Relaxed crystal structures

AlP3 (Im-3), relaxed in r2SCAN:
{"group": "Im-3", "cell": {"a": 8.349}, "sites": [["Al", "8c", 0.25, 0.25, 0.25], ["P", "24g", 0, 0.1311, 0.3623]]}

SiP3 (Im-3), relaxed in r2SCAN:
{"group": "Im-3", "cell": {"a": 8.139}, "sites": [["Si", "8c", 0.25, 0.25, 0.25], ["P", "24g", 0, 0.1307, 0.3411]]}
